Relaxed structures from a DFT study of interstitial Mo at the Lomer edge dislocation in Si (Fd-3m)

They can include metastable forms and reference structures, such as a clean host or a free molecule. Learned potentials proposed many of the starting structures, and made any amorphous part.

The defect in the dipole's cell (MoSi560, charge +1, net moment 0.8 μB), relaxed in r2SCAN:
561
Lattice="19.118 -19.3038 -1.9265 19.1181 19.3038 1.9234 0 0 15.3992" pbc="T T T"
Si 19.307 -17.194 -0.002
Si 21.292 -15.827 -0.002
Si 17.546 -15.741 -0.002
Si 15.899 -11.679 -0.002
Si 19.64 -11.724 -0.003
Si 23.474 -11.727 -0.004
Si 12.127 -11.563 -0.002
Si 25.447 -10.37 -0.005
Si 14.052 -10.297 -0.002
Si 17.785 -10.316 -0.003
Si 21.558 -10.335 -0.004
Si 8.267 -6.478 0
Si 12.107 -6.477 -0.001
Si 15.815 -6.312 -0.003
Si 19.513 -6.195 -0.005
Si 23.37 -6.174 -0.008
Si 27.289 -6.092 -0.031
Si 31.245 -6.02 0.003
Si 10.188 -5.241 0
Si 6.486 -5.026 0
Si 13.89 -5.024 -0.002
Si 17.566 -4.812 -0.003
Si 21.375 -4.806 -0.005
Si 25.252 -4.752 -0.009
Si 29.211 -4.648 -0.029
Si 9.005 -1.247 -0.001
Si 11.384 -1.246 0
Si 5.433 -0.764 -0.002
Si 14.966 -0.761 -0.002
Si 1.58 -0.702 -0.003
Si 18.834 -0.706 -0.003
Si 22.708 -0.667 -0.004
Si 26.65 -0.553 -0.003
Si 36.087 -0.587 -0.034
Si 33.281 -4.662 0.051
Si 31.84 -0.773 0.243
Si 18.958 -18.509 1.934
Si 21.426 -14.471 1.931
Si 17.627 -14.44 1.947
Si 19.568 -13.073 1.935
Si 23.417 -13.121 1.926
Si 15.836 -12.992 1.922
Si 10.19 -9.019 1.924
Si 14.046 -9.013 1.923
Si 17.779 -8.983 1.923
Si 21.546 -8.95 1.923
Si 25.434 -8.944 1.923
Si 29.302 -8.924 1.922
Si 8.259 -7.752 1.926
Si 12.123 -7.751 1.924
Si 15.89 -7.622 1.924
Si 19.62 -7.559 1.923
Si 23.459 -7.568 1.923
Si 27.35 -7.5 1.922
Si 10.191 -3.996 1.925
Si 6.589 -3.727 1.925
Si 13.794 -3.725 1.924
Si 17.362 -3.458 1.922
Si 21.167 -3.439 1.922
Si 25.056 -3.366 1.921
Si 28.96 -3.299 1.922
Si 33.156 -3.149 1.922
Si 8.507 -2.478 1.925
Si 11.877 -2.479 1.925
Si 31.008 -2.154 1.922
Si 5.004 -2.093 1.925
Si 15.385 -2.093 1.924
Si 19.17 -2.049 1.923
Si 22.999 -2.026 1.922
Si 26.913 -1.93 1.922
Si 35.906 -1.884 1.922
Mo 33.983 -0.506 1.921
Si 7.961 1.899 1.924
Si 12.449 1.899 1.924
Si 3.985 2.031 1.925
Si 16.446 2.025 1.924
Si 20.307 2.055 1.923
Si 24.112 2.093 1.923
Si 34.722 2.254 1.921
Si 31.042 2.426 1.922
Si 27.656 2.462 1.921
Si 10.204 3.118 1.924
Si 14.344 3.348 1.925
Si 6.075 3.352 1.924
Si 18.291 3.44 1.925
Si 22.126 3.458 1.924
Si 25.728 3.706 1.923
Si 32.952 3.701 1.921
Si 29.363 3.963 1.922
Si 8.259 7.487 1.923
Si 12.129 7.49 1.924
Si 16.031 7.578 1.925
Si 19.872 7.567 1.925
Si 23.61 7.617 1.924
Si 27.384 7.732 1.922
Si 10.191 8.932 1.923
Si 14.052 8.946 1.925
Si 17.948 8.966 1.926
Si 21.722 8.983 1.925
Si 25.461 9 1.924
Si 29.314 9.005 1.923
Si 23.676 12.991 1.924
Si 19.972 13.108 1.919
Si 16.055 13.181 1.945
Si 18.094 14.484 1.9
Si 21.926 14.49 1.924
Si 31.84 -0.772 3.6
Si 15.896 -11.681 3.848
Si 12.128 -11.564 3.848
Si 14.051 -10.296 3.849
Si 17.784 -10.317 3.849
Si 12.106 -6.477 3.85
Si 15.814 -6.312 3.849
Si 19.513 -6.194 3.849
Si 31.246 -6.019 3.842
Si 13.89 -5.024 3.85
Si 17.565 -4.812 3.848
Si 21.375 -4.805 3.849
Si 33.281 -4.662 3.793
Si 14.966 -0.761 3.849
Si 18.835 -0.705 3.848
Si 22.708 -0.667 3.848
Si 26.651 -0.553 3.847
Si 12.837 0.549 3.85
Si 7.561 0.551 3.85
Si 3.636 0.679 3.85
Si 16.777 0.672 3.85
Si 20.653 0.712 3.849
Si 24.527 0.76 3.849
Si 34.299 0.931 3.84
Si 28.153 1.212 3.835
Si 30.55 1.151 3.821
Si 10.2 4.578 3.85
Si 14.217 4.746 3.85
Si 18.107 4.811 3.849
Si 21.925 4.814 3.848
Si 25.614 5.01 3.845
Si 33.027 5.019 3.837
Si 29.328 5.215 3.842
Si 12.157 6.043 3.849
Si 16.107 6.174 3.849
Si 19.974 6.198 3.849
Si 23.688 6.302 3.848
Si 27.406 6.454 3.846
Si 31.241 6.466 3.846
Si 21.717 10.321 3.849
Si 25.453 10.286 3.848
Si 14.045 10.383 3.849
Si 17.941 10.36 3.849
Si 19.871 11.745 3.849
Si 23.61 11.677 3.849
Si 12.114 11.831 3.849
Si 16.022 11.752 3.849
Si 18.375 15.788 3.849
Si 22.14 15.846 3.849
Si 20.336 17.26 3.849
Si 19.248 -17.209 3.875
Si 17.428 -15.817 3.857
Si 21.251 -15.838 3.858
Si 19.643 -11.72 3.86
Si 23.474 -11.726 3.853
Si 25.447 -10.369 3.852
Si 21.56 -10.332 3.854
Si 8.267 -6.478 3.851
Si 23.37 -6.173 3.852
Si 27.29 -6.091 3.875
Si 10.188 -5.241 3.85
Si 6.486 -5.026 3.851
Si 25.253 -4.752 3.853
Si 29.211 -4.647 3.874
Si 9.005 -1.247 3.85
Si 11.384 -1.246 3.85
Si 5.433 -0.763 3.852
Si 1.58 -0.702 3.852
Si 36.088 -0.585 3.878
Si 6.185 4.748 3.851
Si 8.24 6.043 3.85
Si 31.55 -1.91 5.692
Si 31.021 2.415 5.744
Si 18.861 -18.585 5.774
Si 17.592 -14.472 5.784
Si 21.413 -14.48 5.783
Si 19.544 -13.096 5.777
Si 23.407 -13.126 5.778
Si 15.825 -12.996 5.771
Si 10.189 -9.021 5.774
Si 14.044 -9.014 5.775
Si 17.776 -8.983 5.775
Si 21.546 -8.948 5.778
Si 25.43 -8.95 5.786
Si 29.304 -8.925 5.775
Si 8.26 -7.754 5.776
Si 12.122 -7.752 5.775
Si 15.888 -7.623 5.775
Si 19.619 -7.56 5.775
Si 23.46 -7.569 5.779
Si 27.344 -7.513 5.792
Si 10.19 -3.995 5.775
Si 6.582 -3.725 5.776
Si 13.797 -3.723 5.774
Si 17.375 -3.455 5.772
Si 21.202 -3.432 5.772
Si 25.149 -3.344 5.771
Si 33.453 -3.332 5.755
Si 29.293 -3.13 5.759
Si 8.503 -2.479 5.775
Si 11.878 -2.478 5.776
Si 4.991 -2.096 5.775
Si 15.392 -2.093 5.774
Si 19.19 -2.048 5.773
Si 23.048 -2.02 5.773
Si 35.567 -1.988 5.755
Si 27.049 -1.904 5.769
Si 7.95 1.899 5.776
Si 12.446 1.899 5.775
Si 3.958 2.029 5.778
Si 16.444 2.025 5.774
Si 20.303 2.055 5.773
Si 24.103 2.093 5.772
Si 34.545 2.141 5.836
Si 27.635 2.451 5.755
Si 10.198 3.118 5.775
Si 14.341 3.348 5.775
Si 6.058 3.35 5.776
Si 18.289 3.44 5.775
Si 22.12 3.459 5.775
Si 25.717 3.706 5.768
Si 32.907 3.72 5.762
Si 29.34 3.951 5.755
Si 8.259 7.488 5.776
Si 12.129 7.491 5.774
Si 16.031 7.578 5.774
Si 19.872 7.567 5.774
Si 23.611 7.616 5.772
Si 27.383 7.732 5.77
Si 10.191 8.932 5.775
Si 14.052 8.946 5.773
Si 17.948 8.966 5.773
Si 21.722 8.982 5.773
Si 25.461 8.999 5.773
Si 29.314 9.003 5.772
Si 23.677 12.989 5.774
Si 19.972 13.108 5.779
Si 16.056 13.181 5.753
Si 18.095 14.483 5.798
Si 21.926 14.489 5.774
Si 19.209 -17.245 7.697
Si 21.225 -15.862 7.697
Si 17.395 -15.844 7.697
Si 15.891 -11.685 7.698
Si 19.632 -11.73 7.698
Si 23.471 -11.729 7.702
Si 12.123 -11.569 7.698
Si 25.444 -10.374 7.705
Si 14.046 -10.301 7.698
Si 17.779 -10.32 7.698
Si 21.553 -10.34 7.699
Si 8.269 -6.478 7.7
Si 12.109 -6.476 7.699
Si 15.819 -6.309 7.698
Si 19.523 -6.19 7.697
Si 23.391 -6.161 7.697
Si 27.341 -6.04 7.697
Si 31.271 -6.026 7.692
Si 10.19 -5.241 7.7
Si 6.488 -5.027 7.7
Si 13.893 -5.023 7.699
Si 17.573 -4.811 7.697
Si 21.389 -4.802 7.697
Si 25.283 -4.738 7.697
Si 33.336 -4.725 7.688
Si 29.301 -4.575 7.692
Si 9.001 -1.246 7.699
Si 11.381 -1.244 7.7
Si 5.416 -0.764 7.7
Si 14.967 -0.762 7.698
Si 1.55 -0.704 7.7
Si 18.839 -0.706 7.698
Si 22.716 -0.667 7.697
Si 35.913 -0.661 7.695
Si 26.662 -0.553 7.695
Si 31.945 -0.573 7.657
Si 7.55 0.548 7.699
Si 12.837 0.548 7.7
Si 3.612 0.673 7.7
Si 16.779 0.672 7.699
Si 20.656 0.712 7.699
Si 34.086 0.744 7.705
Si 24.531 0.762 7.698
Si 28.126 1.233 7.692
Si 30.509 1.229 7.694
Si 10.197 4.578 7.7
Si 6.178 4.747 7.701
Si 14.216 4.746 7.699
Si 18.106 4.811 7.699
Si 21.923 4.815 7.699
Si 25.612 5.009 7.693
Si 33.018 5.015 7.695
Si 29.324 5.205 7.682
Si 8.236 6.042 7.701
Si 12.156 6.043 7.699
Si 16.107 6.175 7.699
Si 19.973 6.199 7.699
Si 23.686 6.302 7.697
Si 27.406 6.45 7.691
Si 31.233 6.461 7.694
Si 21.72 10.316 7.7
Si 25.455 10.282 7.699
Si 14.046 10.384 7.696
Si 17.937 10.367 7.691
Si 19.876 11.74 7.702
Si 23.612 11.674 7.7
Si 12.116 11.833 7.692
Si 16.016 11.764 7.683
Si 22.121 15.846 7.699
Si 18.287 15.89 7.695
Si 20.315 17.259 7.697
Si 18.861 -18.585 9.622
Si 17.591 -14.473 9.61
Si 21.409 -14.484 9.612
Si 19.543 -13.098 9.618
Si 23.403 -13.133 9.618
Si 15.825 -12.997 9.624
Si 10.19 -9.021 9.623
Si 14.046 -9.014 9.621
Si 17.779 -8.982 9.621
Si 21.553 -8.944 9.618
Si 25.447 -8.932 9.621
Si 29.313 -8.918 9.622
Si 8.261 -7.753 9.625
Si 12.123 -7.752 9.624
Si 15.89 -7.622 9.622
Si 19.624 -7.558 9.621
Si 23.469 -7.562 9.62
Si 27.37 -7.482 9.621
Si 10.19 -3.995 9.624
Si 6.581 -3.724 9.625
Si 13.797 -3.722 9.623
Si 17.378 -3.455 9.622
Si 21.207 -3.432 9.621
Si 25.158 -3.342 9.622
Si 33.46 -3.342 9.622
Si 29.307 -3.12 9.622
Si 8.502 -2.479 9.624
Si 11.877 -2.478 9.625
Si 4.988 -2.097 9.625
Si 15.394 -2.094 9.623
Si 19.193 -2.048 9.623
Si 23.053 -2.019 9.622
Si 35.568 -2.017 9.621
Si 27.056 -1.898 9.622
Si 31.564 -1.901 9.622
Si 7.945 1.898 9.624
Si 12.446 1.899 9.624
Si 3.948 2.026 9.624
Si 16.444 2.025 9.624
Si 20.303 2.055 9.623
Si 24.103 2.093 9.623
Si 34.523 2.095 9.621
Si 27.629 2.463 9.621
Si 31.006 2.458 9.621
Si 10.195 3.116 9.624
Si 6.051 3.347 9.623
Si 14.341 3.347 9.624
Si 18.288 3.44 9.624
Si 22.119 3.46 9.625
Si 25.71 3.712 9.622
Si 32.921 3.713 9.621
Si 29.321 3.977 9.621
Si 8.259 7.488 9.626
Si 12.131 7.491 9.624
Si 16.032 7.58 9.623
Si 19.87 7.57 9.621
Si 23.612 7.614 9.624
Si 27.387 7.721 9.622
Si 10.194 8.932 9.625
Si 14.054 8.947 9.622
Si 17.947 8.972 9.619
Si 21.724 8.981 9.625
Si 25.465 8.993 9.623
Si 29.312 9.002 9.623
Si 23.679 12.99 9.623
Si 16.103 13.148 9.62
Si 19.971 13.117 9.62
Si 18.105 14.509 9.619
Si 21.928 14.488 9.623
Si 19.246 -17.211 11.521
Si 17.427 -15.818 11.537
Si 21.25 -15.84 11.538
Si 15.895 -11.682 11.546
Si 19.642 -11.721 11.533
Si 23.472 -11.73 11.537
Si 12.128 -11.565 11.547
Si 25.445 -10.375 11.536
Si 14.051 -10.297 11.546
Si 17.784 -10.318 11.544
Si 21.559 -10.334 11.538
Si 8.269 -6.478 11.549
Si 12.109 -6.476 11.548
Si 15.819 -6.31 11.546
Si 19.523 -6.191 11.545
Si 23.39 -6.164 11.545
Si 27.341 -6.041 11.546
Si 10.19 -5.241 11.549
Si 6.488 -5.027 11.549
Si 13.893 -5.024 11.548
Si 17.572 -4.812 11.546
Si 21.389 -4.803 11.546
Si 25.281 -4.74 11.546
Si 9.001 -1.246 11.549
Si 11.381 -1.244 11.55
Si 5.416 -0.764 11.549
Si 14.967 -0.762 11.547
Si 1.549 -0.705 11.548
Si 18.839 -0.706 11.547
Si 22.716 -0.667 11.547
Si 35.913 -0.662 11.547
Si 26.662 -0.553 11.549
Si 7.55 0.548 11.549
Si 12.837 0.548 11.549
Si 3.612 0.673 11.549
Si 16.779 0.672 11.549
Si 20.656 0.712 11.548
Si 34.086 0.744 11.537
Si 24.531 0.762 11.548
Si 30.509 1.229 11.549
Si 10.198 4.577 11.548
Si 6.178 4.745 11.547
Si 14.217 4.746 11.549
Si 18.106 4.812 11.549
Si 21.921 4.817 11.549
Si 33.017 5.014 11.547
Si 8.237 6.039 11.547
Si 12.157 6.043 11.548
Si 16.107 6.177 11.549
Si 19.97 6.203 11.549
Si 23.687 6.301 11.55
Si 31.232 6.461 11.548
Si 21.718 10.322 11.548
Si 25.456 10.283 11.546
Si 14.054 10.38 11.548
Si 17.949 10.357 11.549
Si 16.033 11.746 11.549
Si 23.613 11.675 11.548
Si 12.13 11.834 11.548
Si 19.874 11.75 11.548
Si 22.119 15.845 11.548
Si 18.292 15.874 11.548
Si 20.311 17.254 11.548
Si 31.27 -6.027 11.552
Si 33.336 -4.725 11.556
Si 29.3 -4.575 11.552
Si 31.945 -0.573 11.585
Si 28.126 1.234 11.55
Si 25.612 5.007 11.551
Si 29.323 5.205 11.56
Si 27.405 6.45 11.554
Si 17.627 -14.44 13.447
Si 34.545 2.141 13.406
Si 18.958 -18.511 13.462
Si 21.425 -14.472 13.463
Si 19.568 -13.073 13.459
Si 23.417 -13.121 13.467
Si 15.836 -12.993 13.472
Si 10.19 -9.019 13.473
Si 14.046 -9.014 13.472
Si 17.778 -8.983 13.469
Si 21.545 -8.952 13.467
Si 25.429 -8.953 13.458
Si 29.303 -8.926 13.469
Si 8.26 -7.753 13.474
Si 12.123 -7.751 13.473
Si 15.89 -7.623 13.471
Si 19.62 -7.56 13.469
Si 23.459 -7.572 13.465
Si 27.343 -7.515 13.452
Si 10.19 -3.995 13.474
Si 6.582 -3.725 13.474
Si 13.797 -3.723 13.472
Si 17.375 -3.456 13.471
Si 21.202 -3.433 13.47
Si 25.148 -3.345 13.471
Si 33.453 -3.333 13.488
Si 29.293 -3.13 13.485
Si 8.503 -2.479 13.473
Si 11.878 -2.478 13.474
Si 4.991 -2.096 13.474
Si 15.393 -2.094 13.472
Si 19.189 -2.049 13.472
Si 23.047 -2.02 13.471
Si 35.567 -1.988 13.487
Si 27.048 -1.905 13.474
Si 7.95 1.899 13.472
Si 12.447 1.899 13.473
Si 3.957 2.029 13.471
Si 16.444 2.025 13.473
Si 20.302 2.055 13.472
Si 24.103 2.093 13.473
Si 31.02 2.415 13.5
Si 27.635 2.451 13.487
Si 10.198 3.117 13.473
Si 6.058 3.349 13.472
Si 14.341 3.348 13.474
Si 18.288 3.44 13.474
Si 22.119 3.46 13.473
Si 25.717 3.706 13.478
Si 32.907 3.719 13.48
Si 29.34 3.951 13.489
Si 8.261 7.487 13.47
Si 12.131 7.491 13.473
Si 16.032 7.579 13.475
Si 19.87 7.57 13.477
Si 23.611 7.616 13.473
Si 27.383 7.731 13.474
Si 10.194 8.932 13.471
Si 14.054 8.947 13.475
Si 17.947 8.972 13.479
Si 21.723 8.982 13.472
Si 25.461 9 13.474
Si 29.314 9.003 13.472
Si 23.679 12.989 13.473
Si 16.103 13.148 13.477
Si 19.971 13.117 13.476
Si 18.105 14.509 13.478
Si 21.928 14.488 13.473
Si 31.55 -1.911 13.551
Si 12.837 0.548 15.398
Si 7.561 0.55 15.398
Si 3.636 0.678 15.399
Si 16.777 0.672 15.398
Si 20.652 0.712 15.397
Si 24.527 0.76 15.396
Si 34.3 0.931 15.402
Si 30.549 1.15 15.422
Si 28.153 1.211 15.407
Si 10.2 4.578 15.397
Si 6.185 4.748 15.396
Si 14.217 4.746 15.399
Si 18.107 4.811 15.399
Si 21.925 4.815 15.399
Si 25.614 5.011 15.4
Si 33.027 5.019 15.404
Si 29.328 5.216 15.4
Si 8.241 6.042 15.396
Si 12.158 6.043 15.398
Si 16.108 6.175 15.399
Si 19.974 6.199 15.399
Si 23.687 6.303 15.399
Si 27.406 6.454 15.399
Si 31.241 6.465 15.397
Si 21.72 10.317 15.397
Si 25.454 10.286 15.398
Si 14.045 10.383 15.401
Si 17.937 10.367 15.407
Si 19.875 11.741 15.396
Si 23.611 11.676 15.398
Si 12.116 11.832 15.405
Si 16.015 11.764 15.415
Si 22.121 15.846 15.398
Si 18.287 15.89 15.401
Si 20.316 17.259 15.398
